Relaxed structures: R32 Ni3S2(01-12) on Pn-3m Ag2O(110)

3 cells of Ni3S2(01-12) on 2 of Ag2O(110), with [2-201] along [1-10]; the film is strained by −3.5% and −4.0% in the plane and +4.2% along its normal. The learned potential PET-MAD placed the film on the substrate, for up to three pairs of terminations. DFT then relaxed up to 6 Å on each side of the interface, with the rest of the substrate held and the rest of the film rigid, and the same atoms of each slab alone.

The interface (56 Ag, 45 Ni, 28 O and 30 S atoms), relaxed in r2SCAN+rVV10:
159
Lattice="0 6.6872 0 -9.4571 0 0 0 0 50.4" pbc="T T F"
Ag -7.308 0.013 7.18
Ag -2.579 0.013 7.18
O -9.364 0.017 7.849
O -4.635 0.017 7.849
O -6.927 3.36 7.936
O -2.198 3.36 7.936
Ag -5.609 1.828 8.125
Ag -0.881 1.828 8.125
Ag -5.596 4.883 8.113
Ag -0.867 4.883 8.113
Ag -8.107 3.36 9.595
Ag -3.379 3.36 9.595
Ag -8.45 0.007 9.759
Ag -3.721 0.007 9.759
O -9.372 3.356 11.242
O -4.643 3.356 11.242
O -7.077 0.013 11.326
O -2.348 0.013 11.326
Ag -5.864 1.687 11.297
Ag -1.135 1.687 11.297
Ag -5.866 5.024 11.304
Ag -1.137 5.024 11.304
Ag -8.275 0 12.978
Ag -3.546 0 12.978
Ag -8.275 3.344 12.978
Ag -3.546 3.344 12.978
O -4.729 0 14.65
O 0 0 14.65
Ag -5.911 1.672 14.65
Ag -1.182 1.672 14.65
O -7.093 3.344 14.65
O -2.364 3.344 14.65
Ag -5.911 5.015 14.65
Ag -1.182 5.015 14.65
Ag -8.275 0 16.322
Ag -3.546 0 16.322
Ag -8.275 3.344 16.322
Ag -3.546 3.344 16.322
O -7.093 0 17.994
O -2.364 0 17.994
Ag -5.911 1.672 17.994
Ag -1.182 1.672 17.994
O -4.729 3.344 17.994
O 0 3.344 17.994
Ag -5.911 5.015 17.994
Ag -1.182 5.015 17.994
Ag -8.275 0 19.666
Ag -3.546 0 19.666
Ag -8.275 3.344 19.666
Ag -3.546 3.344 19.666
O -4.729 0 21.337
O 0 0 21.337
Ag -5.911 1.672 21.337
Ag -1.182 1.672 21.337
O -7.093 3.344 21.337
O -2.364 3.344 21.337
Ag -5.911 5.015 21.337
Ag -1.182 5.015 21.337
Ag -8.275 0 23.009
Ag -3.546 0 23.009
Ag -8.275 3.344 23.009
Ag -3.546 3.344 23.009
Ag -1.193 4.826 24.252
Ag -1.309 1.836 24.42
Ag -5.824 4.979 24.421
Ag -5.754 1.653 24.639
O -2.244 6.659 24.577
O -7.068 0.009 24.68
O -9.236 3.241 24.815
O -4.537 3.342 24.832
Ag -8.401 5.089 25.878
Ag -3.81 6.386 25.946
Ag -8.637 1.237 26.135
Ag -2.719 3.691 26.29
Ag -5.973 4.439 27.219
Ag -1.291 6.095 27.243
O -1.144 1.679 27.501
O -7.442 2.879 27.543
Ag -6.165 1.257 27.562
O -4.893 6.316 27.77
Ag -0.356 3.708 27.943
Ag -3.376 1.464 28.028
O -3.857 3.902 28.267
Ag -8.068 6.066 28.356
Ni -0.839 1.276 29.284
Ni -7.505 3.416 29.296
Ni -4.087 5.467 29.275
Ni -3.661 3.231 29.995
Ni -0.57 5.493 29.965
Ni -6.921 1.105 30.115
S -8.867 0.501 30.747
S -5.694 2.757 30.687
S -2.514 4.98 30.707
S -5.654 6.146 30.74
S -2.467 1.642 30.774
S -8.871 3.906 30.857
Ni -6.817 4.423 31.457
Ni -3.659 6.657 31.455
Ni -0.523 2.196 31.554
Ni -5.678 1.152 32.243
Ni -2.576 3.362 32.231
Ni -8.845 5.595 32.266
Ni -2.139 1.077 32.998
Ni -8.417 3.314 33.016
Ni -5.275 5.537 32.961
S -4.102 0.532 33.709
S -7.252 1.639 33.745
S -0.947 2.758 33.726
S -4.114 3.868 33.743
S -7.236 4.997 33.721
S -0.952 6.102 33.753
Ni -5.274 2.193 34.473
Ni -2.126 4.421 34.46
Ni -8.421 6.655 34.476
Ni -0.995 1.127 35.211
Ni -7.3 3.356 35.211
Ni -4.147 5.585 35.211
Ni -6.864 1.057 35.962
Ni -3.712 3.286 35.962
Ni -0.559 5.515 35.962
S -8.838 0.526 36.672
S -2.514 1.653 36.724
S -5.686 2.755 36.672
S -8.819 3.882 36.724
S -2.534 4.984 36.672
S -5.667 6.111 36.724
Ni -0.525 2.201 37.436
Ni -6.829 4.43 37.436
Ni -3.677 6.659 37.436
Ni -5.7 1.143 38.19
Ni -2.548 3.372 38.19
Ni -8.853 5.601 38.19
Ni -2.127 1.065 38.926
Ni -8.432 3.294 38.926
Ni -5.279 5.523 38.926
S -4.101 0.518 39.641
S -0.948 2.747 39.641
S -7.253 4.976 39.641
S -7.236 1.652 39.689
S -4.083 3.881 39.689
S -0.931 6.11 39.689
Ni -5.24 2.197 40.429
Ni -2.088 4.426 40.429
Ni -8.393 6.655 40.429
Ni -1.003 1.094 41.156
Ni -7.308 3.323 41.156
Ni -4.156 5.552 41.156
Ni -6.775 1.019 41.954
Ni -3.623 3.248 41.954
Ni -0.47 5.477 41.954
S -8.802 0.53 42.554
S -5.65 2.76 42.554
S -2.497 4.989 42.554
S -2.367 1.737 42.839
S -8.671 3.966 42.839
S -5.519 6.195 42.839
Ni -3.497 0.03 43.209
Ni -0.344 2.26 43.209
Ni -6.649 4.489 43.209

The strained slab of R32 Ni3S2(01-12) alone (45 Ni and 30 S atoms), relaxed in r2SCAN+rVV10:
75
Lattice="0 6.6872 0 -9.4571 0 0 0 0 26.88" pbc="T T F"
Ni -1.099 1.008 6.549
Ni -7.403 3.237 6.549
Ni -4.251 5.466 6.549
Ni -6.879 0.982 7.171
Ni -3.727 3.211 7.171
Ni -0.574 5.44 7.171
S -8.852 0.477 7.663
S -5.699 2.706 7.663
S -2.547 4.935 7.663
S -2.551 1.62 7.895
S -8.855 3.849 7.895
S -5.703 6.078 7.895
Ni -0.513 2.162 8.634
Ni -6.818 4.391 8.634
Ni -3.666 6.62 8.634
Ni -5.682 1.145 9.35
Ni -2.53 3.374 9.35
Ni -8.835 5.603 9.35
Ni -2.126 1.075 10.106
Ni -8.43 3.304 10.106
Ni -5.278 5.533 10.106
S -4.097 0.546 10.822
S -7.243 1.646 10.826
S -0.944 2.775 10.822
S -4.091 3.875 10.826
S -7.249 5.004 10.822
S -0.938 6.104 10.826
Ni -5.268 2.212 11.564
Ni -2.116 4.441 11.564
Ni -8.421 6.67 11.564
Ni -0.991 1.139 12.306
Ni -7.296 3.368 12.306
Ni -4.143 5.597 12.306
Ni -6.86 1.07 13.057
Ni -3.708 3.299 13.057
Ni -0.555 5.528 13.057
S -8.834 0.539 13.767
S -2.51 1.666 13.819
S -5.682 2.768 13.767
S -8.815 3.895 13.819
S -2.53 4.997 13.767
S -5.663 6.124 13.819
Ni -0.52 2.214 14.531
Ni -6.825 4.443 14.531
Ni -3.673 6.672 14.531
Ni -5.696 1.156 15.284
Ni -2.544 3.385 15.284
Ni -8.848 5.614 15.284
Ni -2.123 1.078 16.021
Ni -8.428 3.307 16.021
Ni -5.275 5.536 16.021
S -4.096 0.531 16.735
S -0.944 2.76 16.735
S -7.249 4.989 16.735
S -7.232 1.664 16.784
S -4.079 3.893 16.784
S -0.927 6.123 16.784
Ni -5.236 2.21 17.523
Ni -2.084 4.439 17.523
Ni -8.389 6.668 17.523
Ni -0.999 1.106 18.25
Ni -7.304 3.336 18.25
Ni -4.152 5.565 18.25
Ni -6.771 1.032 19.049
Ni -3.619 3.261 19.049
Ni -0.466 5.49 19.049
S -8.798 0.543 19.649
S -5.645 2.772 19.649
S -2.493 5.001 19.649
S -2.363 1.75 19.933
S -8.667 3.979 19.933
S -5.515 6.208 19.933
Ni -3.493 0.043 20.304
Ni -0.34 2.272 20.304
Ni -6.645 4.501 20.304

The interface (56 Ag, 45 Ni, 28 O and 30 S atoms), relaxed in r2SCAN+rVV10:
159
Lattice="0 6.6872 0 -9.4571 0 0 0 0 50.4" pbc="T T F"
Ag -7.308 0.013 6.524
Ag -2.579 0.013 6.524
O -9.364 0.017 7.193
O -4.635 0.017 7.193
O -6.927 3.36 7.28
O -2.198 3.36 7.28
Ag -5.609 1.828 7.469
Ag -0.881 1.828 7.469
Ag -5.596 4.883 7.457
Ag -0.867 4.883 7.457
Ag -8.107 3.36 8.939
Ag -3.379 3.36 8.939
Ag -8.45 0.007 9.104
Ag -3.721 0.007 9.104
Ag -5.864 1.687 10.641
Ag -1.135 1.687 10.641
O -9.372 3.356 10.586
O -4.643 3.356 10.586
Ag -5.866 5.024 10.648
Ag -1.137 5.024 10.648
O -7.077 0.013 10.67
O -2.348 0.013 10.67
Ag -8.275 0 12.323
Ag -3.546 0 12.323
Ag -8.275 3.344 12.323
Ag -3.546 3.344 12.323
O -4.729 0 13.995
O 0 0 13.995
Ag -5.911 1.672 13.995
Ag -1.182 1.672 13.995
O -7.093 3.344 13.995
O -2.364 3.344 13.995
Ag -5.911 5.015 13.995
Ag -1.182 5.015 13.995
Ag -8.275 0 15.666
Ag -3.546 0 15.666
Ag -8.275 3.344 15.666
Ag -3.546 3.344 15.666
O -7.093 0 17.338
O -2.364 0 17.338
Ag -5.911 1.672 17.338
Ag -1.182 1.672 17.338
O -4.729 3.344 17.338
O 0 3.344 17.338
Ag -5.911 5.015 17.338
Ag -1.182 5.015 17.338
Ag -8.275 0 19.01
Ag -3.546 0 19.01
Ag -8.275 3.344 19.01
Ag -3.546 3.344 19.01
O -4.729 0 20.682
O 0 0 20.682
Ag -5.911 1.672 20.682
Ag -1.182 1.672 20.682
O -7.093 3.344 20.682
O -2.364 3.344 20.682
Ag -5.911 5.015 20.682
Ag -1.182 5.015 20.682
Ag -8.275 0 22.354
Ag -3.546 0 22.354
Ag -8.275 3.344 22.354
Ag -3.546 3.344 22.354
Ag -1.343 4.899 23.803
O -0.155 3.227 23.873
O -7.06 0.094 23.997
Ag -1.256 1.516 24.025
Ag -5.861 1.781 24
O -4.611 3.428 24.127
Ag -5.844 5.098 24.065
O -2.488 6.571 24.108
Ag -8.529 3.618 25.566
Ag -8.266 0.175 25.701
Ag -3.729 0.151 25.744
Ag -3.59 3.367 25.961
Ag -1.384 5.104 26.544
Ag -6.296 2.148 26.889
Ag -6.183 5.524 27.234
O -4.956 0.519 27.339
O -7.5 3.919 27.269
O -0.034 0.007 27.353
Ag -1.228 1.724 27.371
O -2.408 3.388 27.709
Ag -9.211 3.956 28.725
Ag -3.655 1.094 29.008
S -7.921 1.444 29.147
S -4.998 3.716 29.105
S -1.936 5.843 29.179
Ni -9.34 6.552 29.297
Ni -2.901 3.947 29.517
Ni -5.989 1.972 29.779
Ni -1.757 0.678 30.678
Ni -8.004 2.89 30.717
Ni -4.795 5.122 30.653
Ni -1.082 4.889 31.016
Ni -7.46 0.499 31.127
Ni -4.268 2.716 31.23
S -9.445 6.665 31.819
S -3.074 4.429 31.871
S -6.27 2.201 31.98
S -6.322 5.569 32.037
S -0.028 3.352 32.105
S -3.178 1.118 32.152
Ni -1.124 1.636 32.784
Ni -7.435 3.889 32.797
Ni -4.277 6.083 32.777
Ni -0.043 5.09 33.442
Ni -6.349 0.581 33.466
Ni -3.171 2.857 33.487
Ni -2.749 0.535 34.271
Ni -9.05 2.78 34.263
Ni -5.898 4.995 34.255
S -7.876 1.105 34.996
S -1.561 2.224 34.977
S -4.723 3.334 34.996
S -7.872 4.461 34.97
S -1.571 5.563 34.996
S -4.724 6.674 34.971
Ni -5.886 1.653 35.708
Ni -2.733 3.882 35.708
Ni -9.038 6.111 35.708
Ni -1.597 0.6 36.46
Ni -7.902 2.829 36.46
Ni -4.75 5.058 36.46
Ni -7.466 0.531 37.211
Ni -4.314 2.76 37.211
Ni -1.161 4.989 37.211
S -9.441 0 37.921
S -6.288 2.229 37.921
S -3.136 4.458 37.921
S -3.116 1.127 37.973
S -9.421 3.356 37.973
S -6.269 5.585 37.973
Ni -1.133 1.676 38.682
Ni -7.438 3.905 38.682
Ni -4.285 6.134 38.682
Ni -6.331 0.603 39.454
Ni -3.179 2.832 39.454
Ni -0.026 5.061 39.454
Ni -2.709 0.519 40.17
Ni -9.013 2.748 40.17
Ni -5.861 4.978 40.17
S -4.691 0.021 40.865
S -1.539 2.249 40.865
S -7.844 4.479 40.865
S -7.886 1.068 40.978
S -4.734 3.297 40.978
S -1.582 5.526 40.978
Ni -5.891 1.567 41.719
Ni -2.738 3.796 41.719
Ni -9.043 6.025 41.719
Ni -1.528 0.723 42.292
Ni -7.832 2.952 42.292
Ni -4.68 5.181 42.292
Ni -7.734 0.707 43.157
Ni -4.582 2.936 43.157
Ni -1.429 5.165 43.157
S -0.173 0.044 43.859
S -6.478 2.273 43.859
S -3.326 4.502 43.859

The strained slab of R32 Ni3S2(01-12) alone (45 Ni and 30 S atoms), relaxed in r2SCAN+rVV10:
75
Lattice="0 6.6872 0 -9.4571 0 0 0 0 28" pbc="T T F"
S -7.89 1.333 6.654
S -4.738 3.563 6.654
S -1.586 5.792 6.654
Ni -5.971 1.964 7.309
Ni -2.818 4.193 7.309
Ni -9.123 6.422 7.309
Ni -1.71 0.638 8.18
Ni -8.015 2.867 8.18
Ni -4.863 5.096 8.18
Ni -7.42 0.569 8.776
Ni -4.267 2.798 8.776
Ni -1.115 5.027 8.776
S -9.398 0.022 9.523
S -6.245 2.251 9.523
S -3.093 4.481 9.523
S -3.177 1.132 9.587
S -0.025 3.361 9.587
S -6.329 5.59 9.587
Ni -1.151 1.67 10.298
Ni -7.456 3.899 10.298
Ni -4.304 6.128 10.298
Ni -6.333 0.628 11.02
Ni -3.181 2.857 11.02
Ni -0.028 5.086 11.02
Ni -2.76 0.561 11.78
Ni -9.065 2.79 11.78
Ni -5.912 5.019 11.78
S -4.726 0.015 12.505
S -7.89 1.126 12.532
S -1.574 2.244 12.505
S -4.738 3.355 12.532
S -7.879 4.473 12.505
S -1.586 5.584 12.532
Ni -5.9 1.674 13.243
Ni -2.748 3.903 13.243
Ni -9.053 6.132 13.243
Ni -1.612 0.621 13.996
Ni -7.916 2.85 13.996
Ni -4.764 5.079 13.996
Ni -7.481 0.552 14.746
Ni -4.329 2.781 14.746
Ni -1.176 5.01 14.746
S -9.455 0.021 15.457
S -3.131 1.148 15.509
S -6.303 2.25 15.457
S -9.436 3.377 15.509
S -3.151 4.479 15.457
S -6.283 5.606 15.509
Ni -1.148 1.697 16.218
Ni -7.452 3.926 16.218
Ni -4.3 6.155 16.218
Ni -6.346 0.624 16.989
Ni -3.193 2.853 16.989
Ni -0.041 5.082 16.989
Ni -2.723 0.54 17.706
Ni -9.028 2.769 17.706
Ni -5.876 4.999 17.706
S -4.706 0.042 18.401
S -1.554 2.271 18.401
S -7.858 4.5 18.401
S -7.901 1.089 18.513
S -4.749 3.318 18.513
S -1.596 5.547 18.513
Ni -5.905 1.588 19.255
Ni -2.753 3.817 19.255
Ni -9.058 6.046 19.255
Ni -1.542 0.744 19.827
Ni -7.847 2.973 19.827
Ni -4.695 5.202 19.827
Ni -7.749 0.728 20.693
Ni -4.596 2.957 20.693
Ni -1.444 5.186 20.693
S -0.188 0.065 21.395
S -6.493 2.294 21.395
S -3.34 4.523 21.395

The interface (56 Ag, 45 Ni, 28 O and 30 S atoms), relaxed in r2SCAN+rVV10:
159
Lattice="0 6.6872 0 -9.4571 0 0 0 0 50.4" pbc="T T F"
Ag -7.308 0.013 6.792
Ag -2.579 0.013 6.792
O -9.364 0.017 7.461
O -4.635 0.017 7.461
O -6.927 3.36 7.549
O -2.198 3.36 7.549
Ag -5.609 1.828 7.738
Ag -0.881 1.828 7.738
Ag -5.596 4.883 7.726
Ag -0.867 4.883 7.726
Ag -8.107 3.36 9.208
Ag -3.379 3.36 9.208
Ag -8.45 0.007 9.372
Ag -3.721 0.007 9.372
O -7.077 0.013 10.939
O -2.348 0.013 10.939
Ag -5.864 1.687 10.91
Ag -1.135 1.687 10.91
O -9.372 3.356 10.855
O -4.643 3.356 10.855
Ag -5.866 5.024 10.917
Ag -1.137 5.024 10.917
Ag -8.275 0 12.591
Ag -3.546 0 12.591
Ag -8.275 3.344 12.591
Ag -3.546 3.344 12.591
O -4.729 0 14.263
O 0 0 14.263
Ag -5.911 1.672 14.263
Ag -1.182 1.672 14.263
O -7.093 3.344 14.263
O -2.364 3.344 14.263
Ag -5.911 5.015 14.263
Ag -1.182 5.015 14.263
Ag -8.275 0 15.935
Ag -3.546 0 15.935
Ag -8.275 3.344 15.935
Ag -3.546 3.344 15.935
O -7.093 0 17.607
O -2.364 0 17.607
Ag -5.911 1.672 17.607
Ag -1.182 1.672 17.607
O -4.729 3.344 17.607
O 0 3.344 17.607
Ag -5.911 5.015 17.607
Ag -1.182 5.015 17.607
Ag -8.275 0 19.278
Ag -3.546 0 19.278
Ag -8.275 3.344 19.278
Ag -3.546 3.344 19.278
O -4.729 0 20.95
O 0 0 20.95
Ag -5.911 1.672 20.95
Ag -1.182 1.672 20.95
O -7.093 3.344 20.95
O -2.364 3.344 20.95
Ag -5.911 5.015 20.95
Ag -1.182 5.015 20.95
Ag -8.275 0 22.622
Ag -3.546 0 22.622
Ag -8.275 3.344 22.622
Ag -3.546 3.344 22.622
O -6.915 0.048 24.159
Ag -1.348 1.595 24.15
O -0.153 3.292 24.155
Ag -1.365 4.984 24.199
Ag -5.792 1.763 24.289
Ag -5.764 5.033 24.255
O -4.546 3.39 24.45
O -2.591 6.643 24.444
Ag -8.419 0.021 25.563
Ag -8.575 3.387 25.948
Ag -3.888 0.076 26.095
Ag -3.93 3.333 26.48
Ag -1.467 1.869 27.001
O -0.456 6.679 26.967
Ag -1.344 4.737 27.122
Ag -6.283 5.079 27.107
Ag -6.371 1.912 27.532
O -5.199 0.177 27.761
O -7.676 3.555 27.797
O -2.607 3.325 28.153
Ag -8.403 0.086 28.493
Ag -2.592 6.584 28.603
Ni -8.084 4.335 29.54
Ni -1.952 2.445 29.695
Ni -4.992 6.679 29.652
S -3.859 1.678 30.431
S -0.586 4.003 30.386
S -6.995 6.093 30.38
S -0.749 0.734 30.516
S -6.947 2.792 30.548
S -3.861 5.044 30.542
Ni -8.157 1.1 31.134
Ni -1.842 5.606 31.079
Ni -4.983 3.319 31.213
Ni -3.876 0.077 31.919
Ni -0.713 2.396 31.914
Ni -7.055 4.501 31.935
Ni -0.323 0.047 32.657
Ni -6.62 2.231 32.695
Ni -3.436 4.496 32.683
S -5.445 0.575 33.446
S -8.59 1.717 33.412
S -2.284 2.827 33.446
S -5.426 3.935 33.407
S -8.603 5.061 33.43
S -2.278 6.184 33.419
Ni -3.461 1.147 34.145
Ni -6.614 5.59 34.144
Ni -0.305 3.379 34.158
Ni -8.635 0.077 34.891
Ni -5.475 2.308 34.9
Ni -2.323 4.541 34.902
Ni -5.058 0.004 35.645
Ni -1.905 2.233 35.645
Ni -8.21 4.462 35.645
S -0.708 0.6 36.407
S -3.879 1.702 36.355
S -7.013 2.829 36.407
S -0.727 3.931 36.355
S -3.86 5.058 36.407
S -7.032 6.16 36.355
Ni -8.175 1.148 37.119
Ni -5.023 3.377 37.119
Ni -1.87 5.606 37.119
Ni -3.886 0.095 37.871
Ni -0.734 2.324 37.871
Ni -7.039 4.553 37.871
Ni -0.322 0.02 38.612
Ni -6.627 2.249 38.612
Ni -3.474 4.478 38.612
S -8.596 1.702 39.34
S -5.443 3.931 39.34
S -2.291 6.16 39.34
S -5.426 0.609 39.37
S -2.273 2.838 39.37
S -8.578 5.067 39.37
Ni -3.435 1.158 40.089
Ni -0.282 3.387 40.089
Ni -6.587 5.616 40.089
Ni -8.656 0.073 40.84
Ni -5.504 2.303 40.84
Ni -2.352 4.532 40.84
Ni -1.837 2.223 41.559
Ni -8.142 4.452 41.559
Ni -4.99 6.681 41.559
S -3.822 1.744 42.252
S -0.67 3.973 42.252
S -6.975 6.202 42.252
S -0.644 0.607 42.556
S -6.949 2.836 42.556
S -3.797 5.065 42.556
Ni -8.073 1.122 42.998
Ni -4.92 3.351 42.998
Ni -1.768 5.58 42.998
Ni -3.672 0.193 43.602
Ni -0.519 2.422 43.602
Ni -6.824 4.651 43.602

The strained slab of R32 Ni3S2(01-12) alone (45 Ni and 30 S atoms), relaxed in r2SCAN+rVV10:
75
Lattice="0 6.6872 0 -9.4571 0 0 0 0 26.88" pbc="T T F"
S -4.555 1.518 6.772
S -1.403 3.747 6.772
S -7.708 5.976 6.772
S -0.985 0.744 7.206
S -7.29 2.973 7.206
S -4.138 5.202 7.206
Ni -2.669 2.117 7.41
Ni -8.974 4.346 7.41
Ni -5.822 6.575 7.409
Ni -8.276 1.121 7.746
Ni -5.123 3.35 7.745
Ni -1.971 5.58 7.745
Ni -3.854 0.191 8.668
Ni -0.702 2.42 8.668
Ni -7.006 4.649 8.668
Ni -0.327 0 9.278
Ni -6.632 2.229 9.278
Ni -3.48 4.458 9.278
S -5.432 0.603 10.146
S -8.595 1.704 10.077
S -2.279 2.832 10.146
S -5.442 3.934 10.078
S -8.584 5.061 10.146
S -2.29 6.163 10.077
Ni -3.438 1.158 10.87
Ni -0.286 3.387 10.87
Ni -6.591 5.616 10.87
Ni -8.648 0.088 11.575
Ni -5.495 2.317 11.575
Ni -2.343 4.546 11.575
Ni -5.061 0.027 12.346
Ni -1.909 2.256 12.346
Ni -8.214 4.485 12.346
S -0.712 0.623 13.108
S -3.883 1.725 13.056
S -7.016 2.852 13.108
S -0.731 3.954 13.056
S -3.864 5.081 13.108
S -7.036 6.183 13.056
Ni -8.179 1.171 13.82
Ni -5.027 3.4 13.82
Ni -1.874 5.629 13.82
Ni -3.89 0.118 14.572
Ni -0.738 2.347 14.572
Ni -7.043 4.576 14.572
Ni -0.326 0.043 15.312
Ni -6.63 2.272 15.312
Ni -3.478 4.501 15.312
S -8.599 1.725 16.041
S -5.447 3.954 16.041
S -2.295 6.183 16.041
S -5.429 0.631 16.071
S -2.277 2.86 16.071
S -8.582 5.089 16.071
Ni -3.438 1.181 16.79
Ni -0.286 3.41 16.79
Ni -6.591 5.639 16.79
Ni -8.66 0.096 17.541
Ni -5.508 2.325 17.541
Ni -2.355 4.554 17.541
Ni -4.994 0.017 18.259
Ni -1.841 2.246 18.259
Ni -8.146 4.475 18.259
S -3.826 1.767 18.952
S -0.674 3.996 18.952
S -6.978 6.225 18.952
S -0.648 0.63 19.257
S -6.953 2.859 19.257
S -3.8 5.088 19.257
Ni -8.076 1.144 19.699
Ni -4.924 3.373 19.699
Ni -1.772 5.603 19.699
Ni -3.676 0.215 20.303
Ni -0.523 2.445 20.303
Ni -6.828 4.674 20.303
